Relaxed structures from a DFT study of an adlayer of N(CH3)2 on Si-terminated hexagonal MoSi2(10-11)

They can include metastable forms and reference structures, such as a clean host or a free molecule. Learned potentials proposed many of the starting structures, and made any amorphous part.

A slab (C8H24Mo18N4Si42), relaxed in rev-vdW-DF2 with the first 27 atoms held:
96
Lattice="10.3614 0 0 -1.1248 10.3002 0 0 0 25" pbc="T T F"
Si 4.466 0.665 6
Si 9.451 2.389 6.018
Si 7.545 4.098 6
Si 2.169 5.822 6.018
Si 0.262 7.532 6
Si 5.248 9.255 6.018
Si 1.502 1.751 6.596
Si 4.58 5.184 6.596
Si 7.659 8.617 6.596
Si 7.383 1.099 7.139
Mo 5.476 2.832 7.148
Si 0.1 4.532 7.139
Mo 8.555 6.265 7.148
Si 3.179 7.965 7.139
Mo 1.273 9.699 7.148
Mo 9.818 0.487 7.717
Mo 2.536 3.92 7.717
Mo 5.614 7.354 7.717
Si 3.408 1.566 8.296
Mo 8.417 3.292 8.287
Si 6.487 4.999 8.296
Mo 1.134 6.726 8.287
Si -0.796 8.433 8.296
Mo 4.213 10.159 8.287
Si 0.491 2.657 8.839
Si 3.57 6.09 8.839
Si 6.649 9.524 8.839
Si 1.399 0.367 9.385
Si 6.354 2.083 9.425
Si 4.492 3.787 9.381
Si 9.456 5.555 9.4
Si 7.549 7.232 9.367
Si 2.151 8.979 9.427
Si 8.748 1.461 10.03
Si 1.472 4.859 10.044
Si 4.551 8.318 10.018
Mo 2.403 2.528 10.461
Si 7.378 4.201 10.496
Mo 8.534 9.426 10.516
Si 4.271 0.834 10.603
Mo 5.421 5.964 10.551
Si 0.081 7.721 10.613
Mo 6.699 0.149 11.112
Mo 9.778 3.623 11.173
Mo 2.497 7.001 11.175
Si 3.398 4.676 11.629
Mo 8.364 6.472 11.617
Si 0.227 1.263 11.734
Mo 5.316 3.044 11.706
Mo 1.069 9.961 11.704
Si 6.418 8.114 11.772
Si 0.402 5.749 12.139
Si 7.706 2.338 12.234
Si 3.439 9.243 12.162
Si 6.614 4.987 12.677
Si 8.618 0.045 12.844
Si 4.448 7.033 12.793
Si 2.661 1.883 12.896
Si 8.909 8.482 12.931
Si 0.753 3.266 13.305
N 4.274 2.366 13.746
H 1.207 7.355 13.791
N 0.056 9.143 13.801
H 5.218 0.454 13.909
H 3.452 4.258 14.222
H 8.952 4.812 14.347
H 0.263 0.659 14.474
C 4.972 1.326 14.528
N 4.606 6.771 14.519
C 0.891 8.141 14.484
H 6.598 7.486 14.594
C 4.09 3.494 14.679
H 2.623 6.115 14.849
H 5.921 1.743 14.906
N 0.193 3.566 14.93
H 5.065 3.954 14.908
H 1.799 8.642 14.858
C -0.271 10.124 14.861
H 1.796 0.216 15.277
C 9.377 4.36 15.252
C 5.764 7.25 15.266
H 0.355 7.685 15.341
H 4.359 0.998 15.39
C 3.5 6.464 15.41
H 3.626 3.15 15.623
H 8.598 3.731 15.727
H -0.842 9.633 15.674
H 1.667 2.374 15.841
H 5.509 8.164 15.841
H 9.634 5.171 15.962
H 6.106 6.481 15.985
H 3.212 7.355 16.002
C 0.8 2.988 16.114
H 3.788 5.677 16.132
H 0.077 2.347 16.656
H 1.135 3.778 16.814

A slab (C8H24Mo18N4Si42), relaxed in rev-vdW-DF2 with the first 27 atoms held:
96
Lattice="10.3614 0 0 -1.1248 10.3002 0 0 0 25" pbc="T T F"
Si 4.466 0.665 6
Si 9.451 2.389 6.018
Si 7.545 4.098 6
Si 2.169 5.822 6.018
Si 0.262 7.532 6
Si 5.248 9.255 6.018
Si 1.502 1.751 6.596
Si 4.58 5.184 6.596
Si 7.659 8.617 6.596
Si 7.383 1.099 7.139
Mo 5.476 2.832 7.148
Si 0.1 4.532 7.139
Mo 8.555 6.265 7.148
Si 3.179 7.965 7.139
Mo 1.273 9.699 7.148
Mo 9.818 0.487 7.717
Mo 2.536 3.92 7.717
Mo 5.614 7.354 7.717
Si 3.408 1.566 8.296
Mo 8.417 3.292 8.287
Si 6.487 4.999 8.296
Mo 1.134 6.726 8.287
Si -0.796 8.433 8.296
Mo 4.213 10.159 8.287
Si 0.491 2.657 8.839
Si 3.57 6.09 8.839
Si 6.649 9.524 8.839
Si 1.394 0.37 9.364
Si 6.359 2.08 9.436
Si 4.491 3.785 9.39
Si 9.446 5.543 9.404
Si 7.549 7.235 9.367
Si 2.164 8.987 9.411
Si 8.752 1.465 10.048
Si 1.462 4.862 10.048
Si 4.561 8.316 10.023
Mo 2.403 2.528 10.467
Si 7.387 4.212 10.509
Si 0.097 7.692 10.523
Mo 8.516 9.412 10.527
Si 4.289 0.844 10.602
Mo 5.412 5.957 10.559
Mo 6.701 0.136 11.149
Mo 2.49 7.014 11.146
Mo 9.791 3.63 11.188
Si 3.368 4.67 11.632
Mo 8.381 6.49 11.616
Mo 1.057 9.92 11.623
Mo 5.311 3.054 11.727
Si 6.465 8.098 11.747
Si 0.255 1.246 11.761
Si 0.417 5.803 12.178
Si 3.42 9.232 12.152
Si 7.703 2.375 12.282
Si 8.712 0.14 12.737
Si 6.628 5.022 12.685
Si 4.399 6.976 12.79
Si -0.824 8.511 12.812
Si 2.63 1.813 12.92
Si 0.761 3.259 13.308
N 4.249 2.34 13.747
H 5.208 0.434 13.905
N 8.321 9.473 14.18
H 3.47 4.266 14.261
H 2.13 7.426 14.294
H 6.879 7.939 14.267
H 9.022 4.857 14.372
C 4.949 1.297 14.529
N 4.134 6.773 14.511
H 0.592 0.604 14.58
C 4.079 3.463 14.695
H 5.89 1.719 14.922
N 0.246 3.588 14.945
H 5.072 3.871 14.93
C 7.417 8.604 14.95
H 6.049 6.12 15.125
C 2.824 7.083 15.074
C 9.102 10.295 15.127
C 9.496 4.466 15.281
H 4.325 0.955 15.379
H 6.692 9.218 15.514
H 3.613 3.114 15.635
H 2.382 6.187 15.556
C 5.093 6.456 15.551
H 9.552 0.651 15.703
H 8.001 7.988 15.655
H 1.648 2.301 15.845
H 2.912 7.877 15.841
H -0.717 9.629 15.819
H 8.73 3.917 15.865
H -0.522 5.323 15.894
C 0.89 3.045 16.125
H 4.708 5.651 16.204
H 5.28 7.334 16.201
H 1.38 3.84 16.722
H 0.148 2.552 16.782

A slab (C8H24Mo18N4Si42), relaxed in rev-vdW-DF2 with the first 27 atoms held:
96
Lattice="10.3614 0 0 -1.1248 10.3002 0 0 0 25" pbc="T T F"
Si 4.466 0.665 6
Si 9.451 2.389 6.018
Si 7.545 4.098 6
Si 2.169 5.822 6.018
Si 0.262 7.532 6
Si 5.248 9.255 6.018
Si 1.502 1.751 6.596
Si 4.58 5.184 6.596
Si 7.659 8.617 6.596
Si 7.383 1.099 7.139
Mo 5.476 2.832 7.148
Si 0.1 4.532 7.139
Mo 8.555 6.265 7.148
Si 3.179 7.965 7.139
Mo 1.273 9.699 7.148
Mo 9.818 0.487 7.717
Mo 2.536 3.92 7.717
Mo 5.614 7.354 7.717
Si 3.408 1.566 8.296
Mo 8.417 3.292 8.287
Si 6.487 4.999 8.296
Mo 1.134 6.726 8.287
Si -0.796 8.433 8.296
Mo 4.213 10.159 8.287
Si 0.491 2.657 8.839
Si 3.57 6.09 8.839
Si 6.649 9.524 8.839
Si 1.388 0.366 9.406
Si 6.374 2.091 9.409
Si 4.469 3.799 9.382
Si 9.46 5.542 9.399
Si 7.546 7.231 9.374
Si 2.152 8.96 9.423
Si 8.77 1.45 10.018
Si 1.504 4.882 10.036
Si 4.563 8.312 10.029
Si 4.296 0.8 10.479
Si 7.356 4.256 10.481
Mo 8.524 9.41 10.516
Mo 2.341 2.532 10.572
Mo 5.417 5.963 10.558
Si 0.068 7.713 10.597
Mo 9.768 3.62 11.135
Mo 2.48 7.032 11.132
Mo 6.711 0.176 11.159
Mo 5.323 3.029 11.622
Mo 8.341 6.432 11.611
Mo 1.082 9.916 11.701
Si 0.239 1.254 11.755
Si 3.437 4.69 11.821
Si 6.397 8.074 11.798
Si 0.369 5.789 12.138
Si 7.714 2.37 12.172
Si 3.474 9.254 12.184
Si 3.595 1.528 12.694
Si 8.671 0.038 12.845
Si 1.359 3.573 12.771
Si 4.409 7.073 12.812
Si 6.943 4.733 12.996
Si 8.901 8.429 12.961
N 0.112 9.084 13.762
H 1.185 7.232 13.856
H 0.474 0.704 14.324
H 9.533 3.596 14.441
N 1.256 3.254 14.485
N 4.461 6.968 14.547
C 0.903 8.074 14.499
H 5.911 2.694 14.714
N 6.915 4.547 14.73
H 3.03 5.44 14.665
H 5.8 8.594 14.742
C -0.123 10.153 14.763
H 3.319 3.1 14.914
H 1.837 8.544 14.852
H 1.982 0.198 15.128
H 7.88 6.384 15.056
C -0.03 3.357 15.158
C 3.619 6.087 15.328
C 5.035 8.058 15.323
C 2.347 3.044 15.421
C 6.384 3.387 15.426
H 0.34 7.693 15.374
C 7.493 5.529 15.629
H 4.259 8.793 15.627
H -0.708 9.764 15.619
H 10.066 2.406 15.663
H 2.271 2.059 15.918
H 0.006 4.149 15.931
H 7.19 2.845 15.961
H 4.222 5.445 15.997
H 2.914 6.661 15.963
H 5.628 3.684 16.178
H 2.319 3.811 16.219
H 8.324 5.092 16.216
H 5.509 7.673 16.242
H 6.739 5.894 16.35

A slab (C8H24Mo18N4Si42), relaxed in rev-vdW-DF2 with the first 27 atoms held:
96
Lattice="10.3614 0 0 -1.1248 10.3002 0 0 0 25" pbc="T T F"
Si 4.466 0.665 6
Si 9.451 2.389 6.018
Si 7.545 4.098 6
Si 2.169 5.822 6.018
Si 0.262 7.532 6
Si 5.248 9.255 6.018
Si 1.502 1.751 6.596
Si 4.58 5.184 6.596
Si 7.659 8.617 6.596
Si 7.383 1.099 7.139
Mo 5.476 2.832 7.148
Si 0.1 4.532 7.139
Mo 8.555 6.265 7.148
Si 3.179 7.965 7.139
Mo 1.273 9.699 7.148
Mo 9.818 0.487 7.717
Mo 2.536 3.92 7.717
Mo 5.614 7.354 7.717
Si 3.408 1.566 8.296
Mo 8.417 3.292 8.287
Si 6.487 4.999 8.296
Mo 1.134 6.726 8.287
Si -0.796 8.433 8.296
Mo 4.213 10.159 8.287
Si 0.491 2.657 8.839
Si 3.57 6.09 8.839
Si 6.649 9.524 8.839
Si 1.397 0.364 9.349
Si 6.365 2.111 9.399
Si 4.469 3.797 9.367
Si 9.432 5.524 9.43
Si 7.549 7.235 9.417
Si 2.175 8.962 9.419
Si 8.755 1.445 10.017
Si 1.476 4.901 10.04
Si 4.561 8.325 10.056
Si 4.288 0.771 10.54
Mo 2.359 2.535 10.515
Mo 5.463 5.966 10.487
Si 0.088 7.67 10.491
Si 7.363 4.278 10.588
Mo 8.47 9.403 10.601
Mo 6.686 0.196 11.13
Mo 9.781 3.599 11.151
Mo 2.521 7.057 11.169
Mo 5.258 3.025 11.608
Mo 1.067 9.929 11.584
Si 0.313 1.259 11.707
Mo 8.384 6.482 11.719
Si 3.35 4.688 11.763
Si 6.383 8.137 11.79
Si 7.645 2.338 12.111
Si 0.431 5.835 12.252
Si 3.417 9.284 12.433
Si 1.436 3.566 12.71
Si -0.609 8.412 12.696
Si 8.652 0.163 12.809
Si 3.361 1.649 12.784
Si 4.481 6.881 12.787
Si 5.876 5.026 12.91
H 8.498 3.841 13.83
N 7.403 5.673 13.772
N 2.203 2.645 14.168
N 3.53 9.118 14.213
H 0.776 1.089 14.332
H 2.005 7.671 14.345
H 6.144 0.248 14.373
H 6.615 7.576 14.373
H 3.635 4.183 14.521
C 8.201 4.66 14.494
N 8.743 0.189 14.571
H 7.445 1.867 14.674
C 7.104 6.696 14.804
H 9.127 5.132 14.866
C 1.357 1.753 14.98
C 2.495 8.437 14.965
H 8.942 8.886 14.962
C 4.306 10.024 15.017
C 2.978 3.512 15.086
C 8.146 1.3 15.302
H 8.053 6.999 15.265
H 1.709 9.137 15.32
H 7.633 4.256 15.354
H 4.797 0.487 15.522
C 8.349 9.64 15.495
H 1.995 1.139 15.639
H 0.675 2.355 15.605
H 6.447 6.274 15.591
H 8.922 2.001 15.666
H 3.597 2.877 15.743
H 2.288 4.113 15.704
H 4.861 9.479 15.809
H 2.94 7.942 15.85
H 9.046 10.235 16.114
H 7.592 0.927 16.183
H 7.655 9.126 16.188

A slab (C10H30Mo18N5Si42), relaxed in rev-vdW-DF2 with the first 27 atoms held:
105
Lattice="10.3614 0 0 -1.1248 10.3002 0 0 0 25" pbc="T T F"
Si 4.466 0.665 6
Si 9.451 2.389 6.018
Si 7.545 4.098 6
Si 2.169 5.822 6.018
Si 0.262 7.532 6
Si 5.248 9.255 6.018
Si 1.502 1.751 6.596
Si 4.58 5.184 6.596
Si 7.659 8.617 6.596
Si 7.383 1.099 7.139
Mo 5.476 2.832 7.148
Si 0.1 4.532 7.139
Mo 8.555 6.265 7.148
Si 3.179 7.965 7.139
Mo 1.273 9.699 7.148
Mo 9.818 0.487 7.717
Mo 2.536 3.92 7.717
Mo 5.614 7.354 7.717
Si 3.408 1.566 8.296
Mo 8.417 3.292 8.287
Si 6.487 4.999 8.296
Mo 1.134 6.726 8.287
Si -0.796 8.433 8.296
Mo 4.213 10.159 8.287
Si 0.491 2.657 8.839
Si 3.57 6.09 8.839
Si 6.649 9.524 8.839
Si 1.406 0.354 9.38
Si 6.368 2.102 9.408
Si 4.463 3.797 9.38
Si 9.448 5.549 9.401
Si 7.544 7.248 9.362
Si 2.168 8.959 9.429
Si 8.746 1.428 10.044
Si 1.494 4.876 10.027
Si 4.577 8.313 10.057
Si 4.324 0.788 10.486
Si 7.37 4.263 10.491
Mo 8.561 9.405 10.464
Mo 2.346 2.522 10.552
Mo 5.416 5.954 10.568
Si 0.079 7.72 10.588
Mo 2.47 7.012 11.121
Mo 6.721 0.174 11.21
Mo 9.772 3.585 11.169
Si 0.297 1.252 11.625
Mo 5.323 3.061 11.631
Mo 8.338 6.465 11.581
Mo 1.091 9.929 11.703
Si 3.405 4.679 11.817
Si 6.324 7.996 11.907
Si 0.351 5.814 12.135
Si 7.698 2.369 12.184
Si 3.471 9.254 12.229
Si 3.603 1.553 12.677
Si 1.364 3.539 12.77
Si 6.862 4.872 12.948
Si 4.259 7.043 12.902
Si 8.788 8.604 12.9
Si 6.977 10.06 13.284
N 0.035 9.193 13.695
H 1.04 7.326 13.86
H 0.323 0.791 14.204
H 9.484 3.639 14.398
H 6.152 1.465 14.462
N 1.198 3.247 14.49
C 0.778 8.192 14.477
C 0.979 0.022 14.628
H 2.369 5.562 14.581
N 4.069 6.809 14.619
N 6.862 4.968 14.691
H 8.526 6.248 14.741
H 1.964 0.47 14.811
H 1.719 8.647 14.831
N 7.682 0.099 14.944
H 3.239 3.056 14.991
H 5.285 3.615 14.964
H 5.654 8.122 15.018
C -0.105 3.359 15.127
C 6.6 0.98 15.339
C 2.994 6.115 15.294
C 7.797 5.798 15.431
H 0.19 7.854 15.354
C 2.248 2.998 15.46
C 4.799 7.667 15.529
H 9.95 2.4 15.595
C 5.939 4.269 15.559
H -0.556 9.972 15.591
H 7.904 9.013 15.781
H 5.804 0.418 15.868
H 2.144 2.005 15.934
H -0.069 4.124 15.926
H 2.356 6.824 15.856
H 4.149 8.483 15.914
H 6.975 1.756 16.028
H 3.398 5.405 16.033
H 7.282 6.609 15.977
H 5.311 4.976 16.125
C 7.218 9.813 16.094
H 8.338 5.19 16.18
H 2.197 3.741 16.276
H 6.485 3.658 16.301
H 5.162 7.1 16.407
H 8.914 0.272 16.663
H 6.475 9.376 16.788

A slab (C10H30Mo18N5Si42), relaxed in rev-vdW-DF2 with the first 27 atoms held:
105
Lattice="10.3614 0 0 -1.1248 10.3002 0 0 0 25" pbc="T T F"
Si 4.466 0.665 6
Si 9.451 2.389 6.018
Si 7.545 4.098 6
Si 2.169 5.822 6.018
Si 0.262 7.532 6
Si 5.248 9.255 6.018
Si 1.502 1.751 6.596
Si 4.58 5.184 6.596
Si 7.659 8.617 6.596
Si 7.383 1.099 7.139
Mo 5.476 2.832 7.148
Si 0.1 4.532 7.139
Mo 8.555 6.265 7.148
Si 3.179 7.965 7.139
Mo 1.273 9.699 7.148
Mo 9.818 0.487 7.717
Mo 2.536 3.92 7.717
Mo 5.614 7.354 7.717
Si 3.408 1.566 8.296
Mo 8.417 3.292 8.287
Si 6.487 4.999 8.296
Mo 1.134 6.726 8.287
Si -0.796 8.433 8.296
Mo 4.213 10.159 8.287
Si 0.491 2.657 8.839
Si 3.57 6.09 8.839
Si 6.649 9.524 8.839
Si 1.406 0.354 9.381
Si 6.368 2.102 9.408
Si 4.463 3.797 9.38
Si 9.448 5.549 9.401
Si 7.544 7.248 9.362
Si 2.168 8.959 9.429
Si 8.746 1.428 10.043
Si 1.494 4.875 10.027
Si 4.578 8.313 10.058
Si 4.324 0.788 10.486
Si 7.37 4.263 10.491
Mo 8.561 9.405 10.464
Mo 2.346 2.522 10.552
Mo 5.416 5.954 10.569
Si 0.079 7.72 10.588
Mo 2.47 7.011 11.12
Mo 6.722 0.174 11.21
Mo 9.772 3.585 11.167
Si 0.297 1.251 11.625
Mo 5.322 3.061 11.631
Mo 8.337 6.466 11.58
Mo 1.091 9.929 11.703
Si 3.405 4.68 11.817
Si 6.324 7.996 11.91
Si 0.351 5.813 12.134
Si 7.698 2.37 12.183
Si 3.472 9.255 12.229
Si 3.603 1.554 12.679
Si 1.362 3.538 12.771
Si 6.857 4.875 12.946
Si 4.257 7.046 12.905
Si 8.789 8.605 12.899
Si 6.979 10.061 13.283
N 0.038 9.191 13.695
H 1.039 7.321 13.858
H 0.333 0.792 14.208
H 9.475 3.664 14.385
H 6.155 1.467 14.463
N 1.185 3.249 14.489
C 0.778 8.187 14.476
C 0.986 0.02 14.63
H 2.375 5.543 14.572
N 4.054 6.817 14.622
N 6.854 4.975 14.688
H 8.509 6.267 14.737
H 1.974 0.463 14.812
H 1.721 8.639 14.83
N 7.686 0.102 14.943
H 3.219 3.027 15.005
H 5.275 3.625 14.966
H 5.601 8.172 15.028
C -0.122 3.373 15.118
C 6.609 0.987 15.34
C 2.988 6.102 15.289
C 7.78 5.817 15.427
H 0.191 7.85 15.352
C 2.224 2.991 15.469
C 4.759 7.691 15.537
H 9.919 2.415 15.579
C 5.932 4.278 15.558
H -0.549 9.97 15.593
H 7.908 9.015 15.778
H 5.816 0.429 15.878
H -0.083 4.135 15.92
H 2.336 6.797 15.852
H 4.086 8.486 15.924
H 6.989 1.767 16.022
H 2.099 2.005 15.951
H 3.4 5.396 16.028
H 7.256 6.629 15.963
H 5.308 4.987 16.125
C 7.224 9.815 16.093
H 8.322 5.218 16.183
H 2.182 3.743 16.277
H 6.479 3.666 16.3
H 5.137 7.131 16.412
H 8.921 0.274 16.66
H 6.482 9.379 16.787

A slab (C10H30Mo18N5Si42), relaxed in rev-vdW-DF2 with the first 27 atoms held:
105
Lattice="10.3614 0 0 -1.1248 10.3002 0 0 0 25" pbc="T T F"
Si 4.466 0.665 6
Si 9.451 2.389 6.018
Si 7.545 4.098 6
Si 2.169 5.822 6.018
Si 0.262 7.532 6
Si 5.248 9.255 6.018
Si 1.502 1.751 6.596
Si 4.58 5.184 6.596
Si 7.659 8.617 6.596
Si 7.383 1.099 7.139
Mo 5.476 2.832 7.148
Si 0.1 4.532 7.139
Mo 8.555 6.265 7.148
Si 3.179 7.965 7.139
Mo 1.273 9.699 7.148
Mo 9.818 0.487 7.717
Mo 2.536 3.92 7.717
Mo 5.614 7.354 7.717
Si 3.408 1.566 8.296
Mo 8.417 3.292 8.287
Si 6.487 4.999 8.296
Mo 1.134 6.726 8.287
Si -0.796 8.433 8.296
Mo 4.213 10.159 8.287
Si 0.491 2.657 8.839
Si 3.57 6.09 8.839
Si 6.649 9.524 8.839
Si 1.407 0.355 9.384
Si 6.368 2.103 9.409
Si 4.465 3.798 9.38
Si 9.445 5.549 9.401
Si 7.544 7.246 9.36
Si 2.165 8.961 9.429
Si 8.745 1.429 10.044
Si 1.487 4.875 10.023
Si 4.57 8.32 10.056
Si 4.32 0.786 10.496
Si 7.366 4.265 10.495
Mo 8.561 9.403 10.461
Mo 2.342 2.524 10.561
Mo 5.411 5.965 10.573
Si 0.075 7.718 10.589
Mo 2.465 7.013 11.108
Mo 6.721 0.181 11.204
Mo 9.769 3.583 11.158
Si 0.292 1.246 11.63
Mo 5.321 3.059 11.634
Mo 8.339 6.465 11.58
Mo 1.096 9.927 11.708
Si 3.405 4.686 11.786
Si 6.351 8.022 11.879
Si 0.355 5.803 12.131
Si 7.699 2.368 12.184
Si 3.482 9.238 12.237
Si 3.6 1.556 12.691
Si 1.34 3.52 12.782
Si 4.311 7.05 12.874
Si 8.795 8.619 12.894
Si 6.848 4.874 12.952
Si 6.967 10.06 13.29
N 0.044 9.175 13.708
H 1.028 7.294 13.841
H 0.378 0.79 14.241
H 9.443 3.879 14.316
H 6.11 1.417 14.481
N 1.097 3.246 14.496
C 0.767 8.147 14.477
H 3.311 4.819 14.552
N 4.094 6.755 14.582
N 6.854 4.979 14.693
H 8.353 6.449 14.712
C -0.116 10.295 14.657
H 2.005 0.411 14.856
H 1.707 8.581 14.854
N 7.645 0.054 14.951
H 5.359 3.542 15.037
H 3.041 2.674 15.116
C -0.217 3.502 15.073
C 3.193 5.755 15.108
H 2.123 6.042 15.055
H 5.122 8.511 15.084
H 0.166 7.793 15.338
C 6.56 0.929 15.355
C 7.661 5.952 15.408
H 9.71 2.575 15.502
C 2.049 2.897 15.535
C 4.419 7.799 15.534
C 6.003 4.236 15.597
H -0.544 9.941 15.612
H 7.902 8.992 15.764
H 5.766 0.361 15.882
H -0.134 4.248 15.887
H 7.028 6.722 15.886
H 3.52 8.365 15.863
H 6.932 1.702 16.049
H 1.705 2.013 16.102
C 7.194 9.764 16.093
H 5.366 4.918 16.184
H 8.246 5.457 16.206
H 3.43 5.56 16.168
H 2.147 3.719 16.268
H 6.613 3.663 16.32
H 4.88 7.367 16.443
H 8.866 0.229 16.678
H 6.463 9.29 16.774

A slab (C10H30Mo18N5Si42), relaxed in rev-vdW-DF2 with the first 27 atoms held:
105
Lattice="10.3614 0 0 -1.1248 10.3002 0 0 0 25" pbc="T T F"
Si 4.466 0.665 6
Si 9.451 2.389 6.018
Si 7.545 4.098 6
Si 2.169 5.822 6.018
Si 0.262 7.532 6
Si 5.248 9.255 6.018
Si 1.502 1.751 6.596
Si 4.58 5.184 6.596
Si 7.659 8.617 6.596
Si 7.383 1.099 7.139
Mo 5.476 2.832 7.148
Si 0.1 4.532 7.139
Mo 8.555 6.265 7.148
Si 3.179 7.965 7.139
Mo 1.273 9.699 7.148
Mo 9.818 0.487 7.717
Mo 2.536 3.92 7.717
Mo 5.614 7.354 7.717
Si 3.408 1.566 8.296
Mo 8.417 3.292 8.287
Si 6.487 4.999 8.296
Mo 1.134 6.726 8.287
Si -0.796 8.433 8.296
Mo 4.213 10.159 8.287
Si 0.491 2.657 8.839
Si 3.57 6.09 8.839
Si 6.649 9.524 8.839
Si 1.409 0.36 9.366
Si 6.348 2.084 9.418
Si 4.489 3.791 9.382
Si 9.448 5.564 9.406
Si 7.544 7.242 9.368
Si 2.164 8.98 9.429
Si 8.734 1.442 10.046
Si 1.465 4.862 10.043
Si 4.565 8.321 10.039
Mo 2.395 2.526 10.45
Si 7.386 4.202 10.488
Mo 8.557 9.42 10.478
Si 4.287 0.83 10.611
Mo 5.421 5.965 10.557
Si 0.08 7.735 10.609
Mo 6.701 0.158 11.138
Mo 9.785 3.617 11.207
Mo 2.488 6.995 11.152
Si 0.27 1.276 11.644
Si 3.402 4.671 11.622
Mo 8.357 6.51 11.62
Mo 5.328 3.036 11.691
Mo 1.072 9.977 11.697
Si 6.389 8.122 11.853
Si 0.386 5.785 12.121
Si 7.722 2.276 12.212
Si 3.433 9.227 12.172
Si 6.677 4.951 12.667
Si 4.398 7.008 12.825
Si 2.646 1.907 12.871
Si 8.81 8.625 12.927
Si 0.783 3.309 13.316
Si 7.137 10.275 13.265
N 4.247 2.323 13.728
H 1.097 7.384 13.764
N 0.04 9.223 13.751
H 5.115 0.373 13.91
H 3.526 4.248 14.215
H 0.288 0.757 14.429
H 9.158 5.092 14.406
C 0.832 8.198 14.445
C 4.819 1.224 14.531
N 4.439 6.602 14.529
C 4.126 3.453 14.665
H 6.501 7.008 14.712
H 7.819 2.475 14.754
H 2.399 6.104 14.762
H 1.77 8.657 14.799
C -0.21 10.239 14.796
H 5.126 3.857 14.886
N 8.049 0.383 14.977
H 5.713 1.595 15.04
N 0.338 3.748 14.953
H 1.881 0.357 15.122
H 4.098 0.877 15.299
C 9.681 4.731 15.301
C 5.647 6.698 15.329
H 0.284 7.787 15.317
C 3.276 6.371 15.367
C 8.004 1.72 15.534
H 3.66 3.127 15.612
H 7.407 8.738 15.617
H -0.694 9.771 15.672
H -0.227 5.598 15.819
H 5.898 5.724 15.798
H 1.707 2.436 15.869
H 8.967 1.964 16.02
H 8.933 4.292 15.99
H 3.038 7.263 15.979
C 7.08 9.7 16.031
C 1.008 3.238 16.135
H 3.47 5.542 16.073
H 5.509 7.43 16.147
H 7.217 1.813 16.308
H 6.126 9.543 16.574
H 1.571 4.037 16.656
H 7.829 10.029 16.778
H 0.275 2.832 16.859

A slab (C12H36Mo18N6Si42), relaxed in rev-vdW-DF2 with the first 27 atoms held:
114
Lattice="10.3614 0 0 -1.1248 10.3002 0 0 0 25" pbc="T T F"
Si 4.466 0.665 6
Si 9.451 2.389 6.018
Si 7.545 4.098 6
Si 2.169 5.822 6.018
Si 0.262 7.532 6
Si 5.248 9.255 6.018
Si 1.502 1.751 6.596
Si 4.58 5.184 6.596
Si 7.659 8.617 6.596
Si 7.383 1.099 7.139
Mo 5.476 2.832 7.148
Si 0.1 4.532 7.139
Mo 8.555 6.265 7.148
Si 3.179 7.965 7.139
Mo 1.273 9.699 7.148
Mo 9.818 0.487 7.717
Mo 2.536 3.92 7.717
Mo 5.614 7.354 7.717
Si 3.408 1.566 8.296
Mo 8.417 3.292 8.287
Si 6.487 4.999 8.296
Mo 1.134 6.726 8.287
Si -0.796 8.433 8.296
Mo 4.213 10.159 8.287
Si 0.491 2.657 8.839
Si 3.57 6.09 8.839
Si 6.649 9.524 8.839
Si 1.417 0.357 9.352
Si 6.353 2.095 9.426
Si 4.488 3.787 9.374
Si 9.431 5.542 9.399
Si 7.541 7.245 9.363
Si 2.18 8.985 9.428
Si 8.739 1.441 10.034
Si 1.464 4.857 10.035
Si 4.582 8.324 10.058
Mo 2.399 2.529 10.45
Si 7.362 4.253 10.525
Mo 8.56 9.425 10.482
Si 4.315 0.846 10.621
Mo 5.413 5.949 10.556
Si 0.068 7.717 10.59
Mo 2.464 7.001 11.109
Mo 6.751 0.162 11.197
Mo 9.784 3.576 11.225
Si 0.304 1.248 11.594
Si 3.424 4.719 11.611
Mo 8.337 6.46 11.583
Mo 5.33 3.072 11.696
Mo 1.086 9.938 11.672
Si 6.335 8.009 11.94
Si 0.368 5.786 12.104
Si 7.686 2.366 12.178
Si 3.441 9.254 12.18
Si 2.653 1.807 12.836
Si 4.225 7.109 12.938
Si 8.863 8.536 12.887
Si 6.937 4.863 13.05
Si 7.133 10.092 13.241
Si 0.817 3.191 13.282
N 4.218 2.363 13.676
N 0.079 9.123 13.724
H 1.124 7.266 13.77
H 4.887 0.373 13.991
H 3.018 4.032 14.13
H 0.362 0.668 14.413
H 4.725 4.31 14.412
C 0.854 8.095 14.431
C 4.85 1.335 14.519
C 3.937 3.559 14.493
H 9.561 5.175 14.539
H 7.895 2.379 14.647
H 7.786 7.002 14.559
N 3.998 7.045 14.687
H 5.883 1.602 14.755
N 6.938 5.101 14.813
H 2.375 5.696 14.794
H 1.79 8.553 14.787
C -0.112 10.158 14.757
N 8.229 0.311 14.939
H 5.242 8.734 14.917
H 1.999 0.28 15.01
N 0.57 3.637 14.956
H 0.29 7.708 15.302
C 8.15 1.662 15.441
C -0.303 4.705 15.396
C 7.383 6.369 15.36
H 4.285 1.196 15.463
C 3.055 6.252 15.451
C 4.479 8.171 15.47
H 3.792 3.285 15.551
H 6.133 3.307 15.599
H 7.661 8.724 15.706
H 3.651 8.872 15.715
H -0.527 9.706 15.672
H 1.886 2.197 15.754
H 6.541 6.887 15.843
H 9.123 1.978 15.86
C 6.48 4.285 15.922
H 0.269 5.476 15.949
C 1.218 2.999 16.086
H 9.285 4.315 16.083
H 3.565 5.538 16.127
H 8.165 6.224 16.131
H 2.44 6.908 16.095
C 7.365 9.718 16.055
H 7.405 1.734 16.255
H 4.908 7.836 16.432
H 5.657 4.785 16.47
H 7.302 4.138 16.65
H 1.808 3.732 16.67
H 6.465 9.615 16.693
H 8.168 10.117 16.704
H 0.471 2.563 16.779
